Relaxed surfaces of Li3GaZn4Al2Si10S10 (C2/m)

Miller indices refer to the conventional cell with roughly a = 100.4 Å, b = 3.8 Å, c = 6.3 Å, beta = 94.2°. A slab's termination, or an adsorbate's site, needn't be the most stable one. Unless it was free, the lattice is the bulk crystal's, which may come from another functional.

A (50-1) slab (16 Al, 8 Ga, 24 Li, 80 S, 80 Si and 32 Zn atoms), relaxed in r2SCAN+rVV10 with the first 141 atoms held:
240
Lattice="3.7791 0 0 0 103.1409 0 0 0 29.7281" pbc="T T F"
Li 0 2.083 11.347
Ga 1.89 5.675 11.445
S 0 15.723 11.432
Li 1.89 39.938 11.374
S 1.89 95.059 11.362
Li 0 18.216 11.541
S 1.89 42.431 11.483
Ga 0 52.478 11.47
Li 1.89 56.07 11.567
S 0 66.236 11.552
Si 0 29.709 11.712
Si 0 77.849 11.716
Al 1.89 90.413 11.719
Si 0 25.223 11.971
S 1.89 53.656 12.041
Si 0 80.19 11.973
S 1.89 12.629 12.107
Li 1.89 67.546 12.09
S 0 91.675 12.053
Zn 1.89 101.994 12.084
Zn 1.89 49.31 12.261
S 1.89 1.108 12.354
Al 1.89 14.918 12.443
Si 0 36.745 12.43
S 1.89 63.057 12.409
Si 1.89 26.487 12.478
Si 1.89 74.589 12.474
S 0 38.943 12.558
Si 0 87.198 12.742
Si 1.89 21.972 12.767
S 0 50.575 12.822
Zn 0 64.368 12.831
Si 1.89 76.935 12.75
Zn 0 98.718 12.784
S 0 9.439 12.903
Zn 0 46.087 13.137
S 0 59.88 13.146
S 0 101.017 13.065
Zn 0 11.737 13.184
Si 0 23.257 13.226
Si 1.89 33.521 13.218
Si 1.89 88.483 13.201
S 0 71.513 13.41
Si 1.89 35.867 13.494
Si 0 73.71 13.538
Si 1.89 83.969 13.49
Al 1.89 95.538 13.525
S 1.89 6.206 13.614
S 1.89 47.398 13.559
Zn 1.89 61.145 13.707
Zn 1.89 8.462 13.884
S 0 18.78 13.915
Li 1.89 42.91 13.878
S 1.89 56.799 13.927
S 1.89 97.826 13.861
Si 0 30.266 13.995
Si 0 85.233 13.997
Al 1.89 20.043 14.248
Si 0 32.607 14.252
Si 0 80.746 14.256
S 0 44.22 14.416
Li 1.89 54.385 14.401
Li 0 92.239 14.427
Ga 1.89 1.639 14.523
Ga 0 57.977 14.498
S 1.89 68.025 14.485
S 0 94.733 14.536
Li 0 5.231 14.621
S 1.89 15.397 14.606
Li 1.89 70.518 14.594
Si 1.89 27.01 14.769
Al 0 39.574 14.773
Si 1.89 82.011 14.765
Si 1.89 29.351 15.026
Si 1.89 77.525 15.025
S 0 2.817 15.094
Li 0 16.707 15.144
S 1.89 40.836 15.107
Zn 0 51.155 15.137
S 0 64.931 15.161
Zn 0 101.612 15.315
S 0 53.41 15.407
S 0 12.218 15.462
Si 0 23.75 15.527
Al 0 67.22 15.496
Si 0 78.789 15.531
Si 1.89 89.047 15.484
S 1.89 91.244 15.612
Si 0 26.096 15.804
Si 1.89 36.359 15.796
Zn 1.89 47.879 15.837
Si 0 74.274 15.82
Zn 1.89 13.529 15.884
S 1.89 102.877 15.875
S 1.89 61.741 15.957
S 1.89 50.178 16.118
S 1.89 9.041 16.2
Zn 1.89 64.039 16.238
Zn 1.89 98.389 16.191
Si 0 37.644 16.255
Si 1.89 75.559 16.279
Si 0 85.823 16.271
S 1.89 20.674 16.463
Si 0 33.13 16.544
Si 0 88.169 16.548
Si 1.89 22.871 16.591
Al 0 44.699 16.579
S 0 99.7 16.613
S 0 58.508 16.668
Zn 0 10.306 16.76
S 0 46.987 16.914
Zn 0 60.764 16.938
Li 0 95.212 16.931
S 0 5.96 16.981
S 1.89 71.082 16.968
Si 1.89 82.568 17.049
Si 1.89 34.394 17.05
Si 1.89 29.907 17.31
Al 0 72.345 17.302
Si 1.89 84.909 17.306
Li 0 3.546 17.454
S 0 17.186 17.539
Li 1.89 41.4 17.481
S 1.89 96.522 17.469
Ga 1.89 7.138 17.552
Li 0 19.679 17.648
S 1.89 43.894 17.59
Ga 0 53.941 17.577
Li 1.89 57.533 17.674
S 0 67.699 17.659
Si 0 31.172 17.819
Si 0 79.312 17.823
Al 1.89 91.876 17.827
Si 0 26.686 18.078
S 1.89 55.119 18.148
Si 0 81.653 18.08
Zn 1.89 0.316 18.191
S 1.89 14.092 18.214
Li 1.89 69.009 18.197
S 0 93.138 18.16
Zn 1.89 50.773 18.368
S 0 58.513 7.016
S 1.89 46.2 7.336
Zn 0 45 7.555
S 1.89 55.404 7.679
Si 0 79.294 7.724
Zn 1.89 59.3 7.969
Li 1.89 41.607 8.281
S 0 42.879 8.316
Ga 0 56.569 8.283
S 1.89 66.473 8.347
S 1.89 39.355 8.931
Li 1.89 68.703 8.87
Si 1.89 79.996 8.895
Li 1.89 53.475 8.966
S 0 63.423 9.015
Si 1.89 34.894 9.247
S 0 52.065 9.245
Al 0 38.127 9.336
Si 0 77.511 9.273
Al 0 65.652 9.367
Si 1.89 76.169 9.363
Zn 0 49.877 9.51
Si 0 72.794 9.483
Zn 1.89 46.398 9.633
S 1.89 89.683 9.559
Si 0 84.122 9.918
S 1.89 7.525 10.032
S 1.89 48.736 9.968
S 1.89 60.31 9.98
Zn 1.89 62.694 10.062
Si 1.89 87.669 10.072
Si 0 35.936 10.199
Si 1.89 73.976 10.154
Si 0 86.413 10.429
Al 0 43.297 10.534
S 0 56.997 10.527
S 0 98.431 10.478
Zn 1.89 97.215 10.676
Si 1.89 33.139 10.806
S 0 45.575 10.757
Zn 0 59.255 10.828
S 0 4.457 10.914
Zn 0 8.365 10.924
Si 0 31.844 10.865
S 1.89 69.695 10.948
Si 1.89 81.098 10.941
Al 0 71.03 11.142
Si 1.89 83.447 11.132
Li 0 93.773 11.103
Si 1.89 28.468 11.225
Zn 0 65.542 18.339
S 1.89 2.587 18.479
Al 1.89 16.382 18.517
Si 0 38.546 18.519
S 1.89 64.322 18.544
Si 1.89 27.957 18.607
Si 1.89 76.317 18.599
S 0 40.575 18.706
Si 0 89.192 18.768
Si 1.89 23.46 18.881
Si 0 75.044 18.907
S 0 10.914 19.033
Si 1.89 37.291 18.986
S 0 51.912 18.978
Si 1.89 78.612 19.046
Zn 0 100.026 18.967
S 0 102.415 19.051
Si 0 86.896 19.211
Zn 0 13.272 19.347
Si 0 24.751 19.371
Si 1.89 34.988 19.355
Zn 1.89 9.776 19.504
S 0 73.043 19.474
Si 1.89 85.622 19.575
Si 1.89 90.222 19.627
Al 1.89 97.067 19.664
S 1.89 7.585 19.77
S 1.89 99.299 20.014
Li 0 6.193 20.145
S 0 20.276 20.064
Si 0 32.071 20.115
Li 0 93.967 20.314
Al 1.89 21.566 20.397
Si 1.89 30.813 20.552
Si 0 34.374 20.63
Ga 1.89 3.037 20.714
S 1.89 16.786 20.726
S 0 96.243 20.683
Li 0 18.126 20.933
Si 1.89 28.514 20.923
Zn 0 0.308 21.05
S 0 4.204 21.32
Zn 1.89 14.661 21.453
S 0 13.445 21.638
Si 0 25.634 21.667
S 1.89 1.105 21.997
Si 1.89 24.371 21.998
Si 0 27.924 22.217
S 1.89 22.358 22.527

A (001) slab (8 Al, 4 Ga, 12 Li, 40 S, 40 Si and 16 Zn atoms), relaxed in r2SCAN+rVV10 with the first 64 atoms held:
120
Lattice="3.7791 0 0 1.8895 50.2868 0 0 0 29.0715" pbc="T T F"
Al 1.89 15.458 11.321
Si 3.779 18.832 11.323
Si 1.89 30.995 11.486
Al 3.779 34.368 11.488
Si 1.89 22.136 11.59
Li 1.89 37.818 11.647
Si 3.779 25.439 11.839
Zn 3.779 41.071 11.906
Si 1.89 28.741 12.085
Zn 1.89 44.408 12.05
S 1.89 35.47 12.189
Si 3.779 32.08 12.314
Ga 3.779 47.667 12.258
S 3.779 38.903 12.558
S 1.89 42.192 12.707
S 1.89 2.007 12.779
S 3.779 45.443 12.969
S 3.779 5.303 13.082
S 1.89 48.616 13.16
S 1.89 8.585 13.293
Li 3.779 0.773 13.442
S 3.779 11.737 13.589
S 1.89 15.387 13.623
Zn 1.89 4.074 13.72
Si 3.779 18.602 13.665
Si 1.89 21.938 13.932
Zn 3.779 7.408 14.048
Si 3.779 25.276 14.184
Al 1.89 10.663 14.307
Li 3.779 14.08 14.45
Si 1.89 17.442 14.412
Si 1.89 28.613 14.431
Si 3.779 20.753 14.64
Li 1.89 35.287 14.622
Si 3.779 31.924 14.66
Al 3.779 38.703 14.764
Si 1.89 24.091 14.888
Zn 1.89 41.959 15.023
Si 3.779 27.428 15.139
Si 1.89 30.764 15.406
S 3.779 33.979 15.449
Zn 3.779 45.292 15.351
S 1.89 37.629 15.483
Li 1.89 48.594 15.63
S 3.779 40.782 15.779
S 3.779 0.751 15.912
S 1.89 44.063 15.989
S 1.89 3.923 16.103
S 3.779 47.359 16.293
S 3.779 7.174 16.365
S 1.89 10.463 16.514
Ga 1.89 1.7 16.813
Si 1.89 17.286 16.758
S 3.779 13.896 16.883
Zn 3.779 4.959 17.021
Si 3.779 20.625 16.987
Zn 1.89 8.295 17.165
Si 1.89 23.928 17.233
Li 3.779 11.548 17.424
Si 3.779 27.231 17.481
Al 1.89 14.998 17.584
Si 3.779 18.371 17.586
Si 1.89 30.535 17.749
Al 3.779 33.908 17.75
S 3.779 11.647 6.843
S 1.89 8.479 6.946
Al 1.89 10.649 7.62
Zn 3.779 7.983 8.076
Li 3.779 12.816 8.851
S 3.779 1.248 9.618
S 1.89 44.313 9.731
Zn 3.779 45.561 9.713
S 1.89 4.408 9.785
S 1.89 10.97 9.93
S 3.779 47.792 10.013
Li 1.89 49.232 10.004
S 3.779 7.624 10.284
Ga 1.89 2.217 10.504
Si 1.89 17.739 10.592
Zn 3.779 5.238 10.739
S 3.779 14.266 10.7
Si 3.779 21.077 10.822
Zn 1.89 8.823 10.867
Si 1.89 24.381 11.072
Li 3.779 11.865 11.223
Si 3.779 27.68 11.328
Si 1.89 21.674 17.873
Li 1.89 37.361 18.037
Si 3.779 24.979 18.148
Zn 3.779 40.624 18.215
Si 1.89 28.279 18.345
S 1.89 34.97 18.436
Zn 1.89 44.115 18.383
Si 3.779 31.599 18.611
Ga 3.779 47.169 18.572
S 3.779 38.457 18.817
S 1.89 41.797 18.859
S 1.89 1.614 19.058
Li 3.779 0.171 19.181
S 3.779 5.089 19.33
S 3.779 45.009 19.282
Zn 1.89 3.839 19.367
S 1.89 48.168 19.431
S 1.89 15.119 19.858
Si 1.89 17.202 19.985
Si 3.779 18.507 20.049
Si 1.89 21.503 20.249
Si 1.89 23.81 20.624
Si 3.779 25.143 20.6
Si 1.89 28.188 20.714
Si 3.779 31.833 21.042
Li 1.89 34.909 21.004
Zn 1.89 40.997 20.984
Si 1.89 30.503 21.076
Al 3.779 38.247 21.088
Si 3.779 20.524 21.28
Si 3.779 27.214 21.736
S 3.779 33.706 21.849
S 1.89 37.208 21.766
S 3.779 40.358 22.025

A (13 1 0) slab (16 Al, 8 Ga, 24 Li, 80 S, 80 Si and 32 Zn atoms), relaxed in r2SCAN+rVV10 with the first 107 atoms held:
240
Lattice="6.2798 0 0 -2.5941 55.8442 0 0 0 28.4876" pbc="T T F"
Zn -1.449 37.411 11.265
S 2.444 37.432 11.276
Li 2.534 16.23 11.411
S 4.974 16.234 11.413
Li -1.412 33.604 11.505
Si 2.25 12.39 11.635
Si 4.601 12.375 11.627
S 2.402 33.747 11.575
S 1.753 29.646 11.671
Ga -0.481 29.656 11.675
Si 4.585 8.539 11.852
Si 2.235 8.578 11.871
S 1.814 25.844 11.912
Zn -0.513 25.893 11.936
Si 2.238 4.742 12.096
Si 4.588 4.733 12.092
Zn -0.614 22.063 12.164
S 1.783 22.059 12.162
Si 2.243 0.905 12.321
Si 4.594 0.928 12.332
Li -0.593 18.302 12.426
S 1.847 18.385 12.467
Si -0.328 52.912 12.546
S 1.614 14.282 12.561
Al 5.593 14.37 12.604
Si 2.024 52.964 12.571
Si 5.347 10.518 12.822
Si 1.42 10.569 12.847
Al 1.779 49.111 12.788
S -0.522 49.199 12.831
S -0.755 45.096 12.926
Li 1.685 45.179 12.966
Si 1.442 6.733 13.072
Si 5.372 6.71 13.06
S -0.692 41.422 13.23
Zn 1.705 41.418 13.228
Si 1.448 2.896 13.296
Si 5.378 2.904 13.3
S -0.722 37.638 13.481
Zn 1.604 37.589 13.457
Si -1.144 54.903 13.521
Si 2.787 54.943 13.54
S -0.661 33.835 13.722
Ga 1.573 33.825 13.717
S -1.311 29.735 13.818
Si -1.158 51.091 13.758
Si 2.77 51.106 13.765
Li 2.504 29.877 13.888
S 2.397 47.247 13.979
Li -1.442 47.251 13.981
S 4.927 26.049 14.117
Zn 2.54 26.071 14.127
S 2.514 43.317 14.158
Al -1.551 43.351 14.175
Zn 2.623 22.233 14.351
S 4.95 22.289 14.379
S 2.421 39.53 14.408
Zn -1.531 39.587 14.435
Al 2.643 18.468 14.612
S 4.858 18.503 14.628
Zn -1.449 35.748 14.659
S 2.444 35.77 14.67
Li 2.534 14.568 14.805
S 4.974 14.572 14.807
Li -1.412 31.942 14.899
Si 2.25 10.728 15.028
Si 4.601 10.713 15.021
S 2.402 32.085 14.969
Ga -0.481 27.994 15.069
S 1.753 27.984 15.064
Si 4.585 6.877 15.246
Si 2.235 6.916 15.265
Zn -0.513 24.23 15.33
S 1.814 24.181 15.306
Si 2.238 3.079 15.49
Si 4.588 3.071 15.486
Zn -0.614 20.401 15.558
S 1.783 20.397 15.556
Si -0.351 55.087 15.715
Si 2 55.11 15.726
Li -0.593 16.64 15.82
S 1.847 16.723 15.861
Si -0.328 51.25 15.94
S 1.614 12.62 15.955
Al 5.593 12.708 15.998
Si 2.024 51.301 15.965
Si 1.42 8.907 16.241
Si 5.347 8.856 16.215
Al 1.779 47.449 16.182
S -0.522 47.537 16.225
S -0.755 43.434 16.32
Li 1.685 43.517 16.36
Si 5.372 5.047 16.454
Si 1.442 5.07 16.465
S -0.692 39.76 16.624
Zn 1.705 39.756 16.622
Si 1.448 1.233 16.69
Si 5.378 1.242 16.694
Zn 1.604 35.927 16.851
S -0.722 35.976 16.875
Si -1.144 53.241 16.915
Si 2.787 53.28 16.934
S -0.661 32.173 17.116
Ga 1.573 32.163 17.111
S 4.969 28.072 17.212
Si -1.158 49.429 17.152
Si 2.77 49.444 17.159
S -1.336 33.017 7.08
S -1.312 29.324 7.261
Li 2.602 33.336 7.313
S 5.078 25.585 7.455
S 4.919 21.846 7.633
Zn 2.837 29.509 7.872
Si 4.662 14.112 7.997
S 5.041 17.894 8.026
Li 2.755 17.894 8.122
Zn 2.969 25.651 8.062
Ga -0.597 31.34 8.211
S 1.684 31.333 8.225
Li -1.555 35.06 8.234
S 2.378 35.531 8.172
Si 2.183 10.314 8.338
Al 2.96 21.807 8.461
S 1.808 27.503 8.542
Zn -0.565 27.566 8.467
Si 2.191 6.499 8.562
Si 4.606 2.641 8.747
Zn -0.644 23.762 8.682
Si 2.576 14.142 8.764
S 1.827 23.723 8.777
Si 4.335 10.337 8.941
Li -0.629 19.908 8.925
Si -0.377 54.648 8.988
Si 4.344 6.48 9.141
S 1.596 16.008 9.114
Al 5.507 16.095 9.145
S 1.851 20.046 9.162
S -0.529 50.943 9.34
Si 2.458 2.678 9.383
Si 1.406 12.246 9.421
Si 5.337 12.356 9.365
Si 5.445 8.438 9.632
Si 1.51 8.478 9.627
S -0.833 46.785 9.626
Si 1.771 54.725 9.612
Li 1.447 46.767 9.65
S -0.749 43.073 9.773
Si 5.377 4.545 9.857
Si 1.439 4.701 9.854
S -0.809 39.253 10.004
Al 1.574 50.835 9.985
Si 1.446 0.722 10.091
Si 5.385 0.892 10.083
Ga 1.58 35.466 10.168
Si -1.077 52.841 10.307
Si 2.851 52.832 10.332
Li 2.477 31.604 10.442
S -0.656 35.495 10.384
Zn 1.397 43.135 10.383
S -1.335 31.336 10.488
Zn 1.324 39.258 10.53
Li -1.391 48.822 10.531
S 2.403 48.895 10.597
S 4.942 27.673 10.745
Zn 2.572 27.766 10.745
Al -1.491 45.021 10.717
S 2.525 45.004 10.721
Zn -1.472 41.225 10.929
Zn 2.646 23.909 11.021
S 4.972 23.933 10.971
S 2.433 41.189 11.017
S 4.871 20.199 11.201
Al 2.667 20.098 11.293
Li 2.477 28.064 17.306
Li -1.469 45.584 17.388
S 2.377 45.601 17.355
Al -1.567 41.725 17.481
Zn 2.462 24.306 17.561
S 4.928 24.365 17.571
Zn -1.561 37.935 17.723
S 2.515 41.577 17.67
Zn 2.558 20.52 17.809
S 4.936 20.609 17.79
Ga -0.23 26.279 17.937
S 2.396 37.854 17.875
Zn -1.473 34.114 17.976
Al 2.579 16.767 18.059
S 4.845 16.8 18.078
S 2.424 34.091 18.111
S 4.965 12.914 18.194
Li 2.474 12.975 18.255
Zn -0.181 22.453 18.261
Zn -0.286 18.635 18.414
Li -1.373 30.269 18.364
S 2.373 30.385 18.368
Si 2.167 8.969 18.479
Si 4.518 8.974 18.454
Si 4.58 5.076 18.706
Si 2.239 5.25 18.695
S 1.776 26.243 18.69
Al -0.484 10.964 18.797
S 1.932 22.508 18.846
Si 2.246 1.27 18.934
Si 4.589 1.426 18.929
S 1.852 18.735 19.033
Li -0.354 14.994 19.108
Si 5.602 7.084 19.176
S 1.927 15.036 19.184
Si -0.42 53.34 19.16
Si 1.925 53.379 19.155
Si 1.228 3.292 19.404
S 1.618 10.876 19.446
Si 2.034 49.465 19.42
Si -0.315 49.579 19.365
S -0.755 41.782 19.639
Al 1.861 45.736 19.625
Si 3.028 55.334 19.647
S -0.506 45.819 19.674
Si 1.47 7.167 19.805
Si 3.036 51.482 19.847
Li 1.707 41.917 19.911
Si 5.36 3.329 20.042
S -0.741 38.119 20.019
Si -1.485 47.686 20.028
Zn 1.722 38.093 20.113
Ga 1.337 31.026 20.224
Si -1.099 55.318 20.229
S -0.747 34.324 20.268
Zn 1.627 34.372 20.309
Al 4.371 40.055 20.296
Si -1.092 51.507 20.456
Li -1.672 43.949 20.65
S -0.694 30.394 20.704
Zn 4.392 36.266 20.715
S 2.326 43.94 20.767
Si 2.707 47.708 20.79
Zn 4.532 32.371 20.858
S 2.457 39.944 21.231
S 2.296 36.234 21.396
S 2.367 32.461 21.549

A (201) slab (8 Al, 4 Ga, 12 Li, 40 S, 40 Si and 16 Zn atoms), relaxed in r2SCAN+rVV10 with the first 59 atoms held:
120
Lattice="3.7791 0 0 1.8895 51.1321 0 0 0 28.5761" pbc="T T F"
S 3.779 15.185 11.243
Si 3.779 33.349 11.245
S 3.779 46.974 11.223
Li 3.779 12.788 11.493
Si 1.89 18.565 11.535
Li 1.89 36.691 11.62
Si 1.89 32.107 11.844
S 1.89 50.099 11.801
S 1.89 2.664 11.873
Al 1.89 16.193 12.074
Si 3.779 21.85 12.171
Al 3.779 40.064 12.179
S 3.779 35.292 12.28
Li 3.779 1.358 12.38
Si 3.779 19.54 12.489
S 3.779 5.898 12.578
Si 1.89 25.098 12.819
S 1.89 38.911 12.761
Zn 1.89 43.264 12.835
Zn 1.89 4.6 13.061
S 1.89 9.129 13.189
Si 1.89 22.787 13.159
S 3.779 42.003 13.441
Si 3.779 28.345 13.471
Zn 3.779 46.532 13.569
Zn 3.779 7.868 13.795
Si 3.779 26.034 13.811
S 3.779 12.222 13.869
Si 1.89 31.592 14.141
S 1.89 45.234 14.051
Li 1.89 49.774 14.25
S 1.89 15.84 14.35
Al 1.89 11.068 14.451
Si 1.89 29.282 14.459
Al 3.779 34.94 14.556
S 3.779 1.033 14.829
Si 3.779 19.026 14.786
S 3.779 48.468 14.757
Li 3.779 14.441 15.01
Si 3.779 32.568 15.095
Li 1.89 38.344 15.137
S 1.89 4.159 15.407
Si 1.89 17.783 15.385
S 1.89 35.947 15.387
Si 1.89 22.304 15.46
Ga 1.89 1.865 15.84
Zn 3.779 41.541 15.792
Si 3.779 21.041 16.017
S 3.779 7.353 16.065
Si 3.779 25.585 16.118
S 3.779 39.309 16.173
Zn 1.89 44.835 16.344
Zn 3.779 5.074 16.445
S 1.89 10.599 16.616
Si 1.89 24.323 16.672
S 1.89 42.555 16.724
Si 1.89 28.867 16.772
Ga 3.779 48.044 16.949
Zn 1.89 8.368 16.997
S 1.89 10.392 7.079
S 3.779 13.474 7.734
S 1.89 46.293 7.819
Zn 3.779 47.539 7.947
Zn 3.779 9.613 8.016
S 1.89 17.03 8.044
Al 1.89 12.363 8.287
S 3.779 49.682 8.595
S 3.779 2.284 8.653
Li 3.779 15.699 8.714
Li 1.89 51.12 8.654
Si 1.89 23.487 8.957
Si 1.89 18.771 9.119
S 1.89 5.387 9.2
Si 3.779 20.12 9.202
Ga 1.89 3.156 9.64
Si 3.779 22.369 9.839
Li 1.89 39.207 9.939
S 3.779 8.524 10.01
S 3.779 40.451 9.954
Zn 3.779 42.693 10.122
Zn 1.89 46.195 10.102
Zn 3.779 6.163 10.2
Si 1.89 25.381 10.4
S 1.89 11.841 10.512
Si 3.779 26.719 10.494
Si 1.89 30.16 10.5
S 1.89 43.808 10.529
Zn 1.89 9.61 10.791
Ga 3.779 49.289 10.812
Si 3.779 28.958 11.142
Li 3.779 11.718 17.202
S 3.779 45.751 17.301
Si 3.779 27.6 17.362
Si 3.779 32.183 17.442
S 3.779 13.993 17.493
Al 1.89 15.268 17.622
Si 1.89 17.607 17.744
Li 1.89 35.585 17.805
Li 3.779 0.067 17.997
S 1.89 48.887 17.955
S 1.89 1.501 18.059
Si 1.89 30.882 18.06
S 3.779 34.173 18.287
Si 3.779 20.374 18.357
Al 3.779 38.793 18.401
Zn 1.89 3.675 18.633
Zn 1.89 41.503 18.73
S 3.779 4.917 18.758
S 1.89 37.681 18.948
Si 3.779 18.135 19.043
Si 1.89 23.731 19.017
Si 1.89 21.446 19.066
Si 3.779 24.909 19.513
Si 3.779 27.191 19.722
S 3.779 40.729 19.655
Si 1.89 29.98 20.386
Si 3.779 31.303 20.442
Al 3.779 33.804 20.579
Si 1.89 27.749 21
S 1.89 34.471 21.544

A (80-1) slab (8 Al, 4 Ga, 12 Li, 40 S, 40 Si and 16 Zn atoms), relaxed in r2SCAN+rVV10 with the first 60 atoms held:
120
Lattice="3.7791 0 0 1.8895 54.5397 0 0 0 28.3072" pbc="T T F"
Si 1.89 33.944 11.433
Zn 1.89 48.585 11.548
Al 1.89 12.244 11.729
Si 3.779 35.288 11.669
S 1.89 9.931 11.782
S 3.779 1.708 11.932
Si 1.89 26.905 11.851
S 1.89 41.672 11.936
S 3.779 49.926 11.888
Si 1.89 24.554 11.991
Li 1.89 39.196 12.247
Ga 1.89 2.965 12.297
S 3.779 16.298 12.531
Al 1.89 17.599 12.648
Si 3.779 30.886 12.713
Li 1.89 53.947 12.805
Zn 3.779 9.233 12.994
Si 1.89 32.217 13
Zn 3.779 45.555 12.952
S 3.779 6.919 13.103
S 1.89 46.918 13.148
Si 3.779 23.827 13.164
Si 3.779 21.468 13.286
S 3.779 38.414 13.582
S 1.89 13.079 13.78
Si 3.779 36.227 13.825
Si 1.89 27.838 14.009
S 3.779 53.155 13.961
Li 3.779 14.461 14.091
Zn 3.779 50.886 14.073
Zn 1.89 6.121 14.234
Li 1.89 42.547 14.216
S 1.89 3.853 14.347
Si 3.779 29.17 14.298
Si 1.89 20.781 14.482
S 3.779 43.928 14.527
S 1.89 18.593 14.725
Si 1.89 35.539 15.021
Si 1.89 33.18 15.143
S 3.779 10.09 15.159
S 1.89 50.088 15.204
Si 3.779 24.791 15.308
Zn 1.89 47.775 15.313
Zn 1.89 11.453 15.355
Li 3.779 3.06 15.503
Si 1.89 26.122 15.595
Al 3.779 39.408 15.659
S 1.89 40.709 15.776
Ga 3.779 54.043 16.01
Li 3.779 17.811 16.06
Si 3.779 32.453 16.316
S 3.779 0.76 16.375
S 1.89 7.082 16.419
S 3.779 15.335 16.371
Si 3.779 30.102 16.456
S 3.779 47.076 16.525
Si 1.89 21.72 16.638
Al 3.779 44.764 16.578
Zn 3.779 8.423 16.759
Si 3.779 23.064 16.875
S 1.89 44.692 7.237
Zn 3.779 43.523 7.642
S 3.779 35.867 7.86
S 3.779 50.84 8.157
Li 1.89 52.176 8.167
Si 3.779 33.96 8.695
Li 1.89 40.197 8.745
S 3.779 41.553 8.718
Zn 3.779 48.712 8.761
Si 1.89 30.463 9.045
Si 1.89 32.796 9.274
S 1.89 47.649 9.386
Zn 1.89 45.255 9.463
Si 1.89 23.457 9.885
Al 3.779 36.923 9.868
S 1.89 38.245 9.991
Si 3.779 30.119 10.427
Ga 3.779 51.631 10.363
Li 3.779 15.202 10.505
Si 3.779 22.26 10.451
S 1.89 52.926 10.467
S 1.89 4.576 10.588
S 3.779 12.884 10.587
Si 1.89 18.903 10.598
S 3.779 44.633 10.709
Al 3.779 42.313 10.835
Si 3.779 27.884 10.998
Si 3.779 20.078 11.246
Zn 3.779 5.535 11.32
Zn 1.89 51.472 16.987
Si 1.89 36.891 17.155
Al 1.89 14.694 17.473
S 1.89 12.375 17.598
Si 1.89 29.356 17.645
Si 3.779 38.121 17.668
S 1.89 44.134 17.725
S 3.779 52.432 17.719
S 3.779 4.081 17.841
Si 1.89 27.018 17.799
Li 1.89 41.822 17.779
Ga 1.89 5.375 17.944
Si 1.89 34.866 18.185
S 3.779 18.773 18.326
Al 1.89 20.098 18.448
Si 3.779 33.601 18.423
Zn 3.779 11.752 18.844
S 3.779 9.359 18.921
Si 3.779 24.242 19.02
Si 3.779 26.578 19.124
Si 3.779 31.477 19.334
Zn 1.89 8.295 19.546
S 1.89 15.456 19.588
Li 3.779 16.814 19.56
Si 1.89 23.068 19.589
Si 1.89 30.27 19.867
Li 3.779 4.832 20.139
S 1.89 6.168 20.15
S 1.89 21.172 20.449
Zn 1.89 13.486 20.665
S 3.779 12.317 21.07

A (40-1) slab (8 Al, 4 Ga, 12 Li, 40 S, 40 Si and 16 Zn atoms), relaxed in r2SCAN+rVV10 with the first 64 atoms held:
120
Lattice="3.7791 0 0 1.8895 50.9306 0 0 0 29.347" pbc="T T F"
S 1.89 41.529 11.343
Si 1.89 21.03 11.398
Si 1.89 25.554 11.38
Zn 1.89 7.477 11.704
Ga 1.89 0.629 11.933
Si 3.779 22.286 11.934
Si 3.779 35.797 11.948
Li 3.779 4.208 12.245
S 3.779 37.983 12.208
S 3.779 17.775 12.353
Si 1.89 32.531 12.541
Zn 1.89 48.35 12.533
S 3.779 1.77 12.573
S 1.89 14.357 12.84
Al 1.89 19.016 12.762
Si 1.89 34.856 12.957
Si 3.779 29.235 13.122
Zn 3.779 45.08 13.214
S 3.779 49.579 13.168
S 3.779 11.132 13.504
Li 3.779 15.632 13.456
Si 3.779 31.557 13.519
Si 1.89 25.939 13.699
S 1.89 46.363 13.714
Li 1.89 41.863 13.762
S 1.89 7.917 14.05
Zn 1.89 12.416 14.004
Si 1.89 28.26 14.096
Si 3.779 22.639 14.261
S 3.779 43.139 14.378
Al 3.779 38.48 14.456
S 3.779 4.795 14.645
Zn 3.779 9.146 14.685
Si 3.779 24.964 14.677
S 1.89 39.72 14.865
Li 3.779 2.357 14.973
S 1.89 19.513 15.01
Ga 1.89 5.936 15.285
Si 1.89 21.699 15.27
Si 1.89 35.21 15.284
Zn 3.779 50.019 15.514
Si 3.779 31.941 15.838
Si 3.779 36.465 15.82
S 1.89 1.323 15.919
S 3.779 15.966 15.875
Zn 1.89 46.707 16.016
Li 3.779 18.449 16.133
S 1.89 12.838 16.364
Si 1.89 28.679 16.409
Si 1.89 33.173 16.419
S 1.89 48.984 16.435
Al 3.779 43.487 16.566
Al 1.89 15.102 16.836
S 3.779 9.605 16.967
Si 3.779 25.417 16.983
Si 3.779 29.911 16.993
S 3.779 45.752 17.038
Li 1.89 40.141 17.269
Zn 3.779 11.883 17.385
S 1.89 6.336 17.483
S 1.89 42.623 17.527
Si 1.89 22.125 17.582
Si 1.89 26.648 17.564
Zn 1.89 8.571 17.887
S 1.89 45.503 7.429
Zn 3.779 44.292 7.573
S 1.89 6.922 7.871
S 3.779 42.133 8.223
Li 1.89 40.854 8.303
S 3.779 3.79 8.361
Si 1.89 34 8.726
S 1.89 38.558 8.786
Zn 3.779 7.671 8.863
Ga 1.89 4.924 9.033
Al 3.779 37.304 9.044
Li 3.779 1.774 9.469
S 1.89 0.342 9.689
S 3.779 14.849 9.719
Si 3.779 35.033 9.682
Zn 1.89 45.598 9.729
Zn 3.779 49.076 9.818
Si 1.89 27.452 9.981
S 1.89 11.724 10.135
Si 3.779 30.785 10.236
Si 1.89 32.122 10.174
S 1.89 47.905 10.209
Al 3.779 42.458 10.449
Al 1.89 13.971 10.592
Si 3.779 28.557 10.782
S 3.779 44.711 10.812
S 3.779 8.56 10.924
Zn 3.779 10.973 11.117
Si 3.779 24.364 11.105
S 1.89 5.217 11.299
Li 1.89 39.103 11.3
Li 3.779 4.943 17.837
Si 3.779 23.39 18.129
Si 3.779 37.248 18.129
Ga 1.89 1.7 18.172
S 3.779 39.26 18.443
Si 1.89 35.968 18.515
Zn 1.89 49.9 18.487
S 3.779 18.893 18.584
Si 1.89 33.65 18.745
S 3.779 2.842 18.812
Al 1.89 20.145 18.989
S 1.89 15.335 19.071
Li 3.779 16.655 19.218
Si 3.779 30.715 19.329
S 3.779 50.68 19.432
Zn 1.89 13.144 19.588
S 3.779 11.922 19.715
Si 1.89 29.489 19.782
Si 1.89 27.17 19.91
Si 3.779 32.975 19.992
Si 3.779 23.844 20.473
Si 3.779 26.16 20.741
S 1.89 20.774 21.178
Si 1.89 23.036 21.644
Li 3.779 21.319 22.44
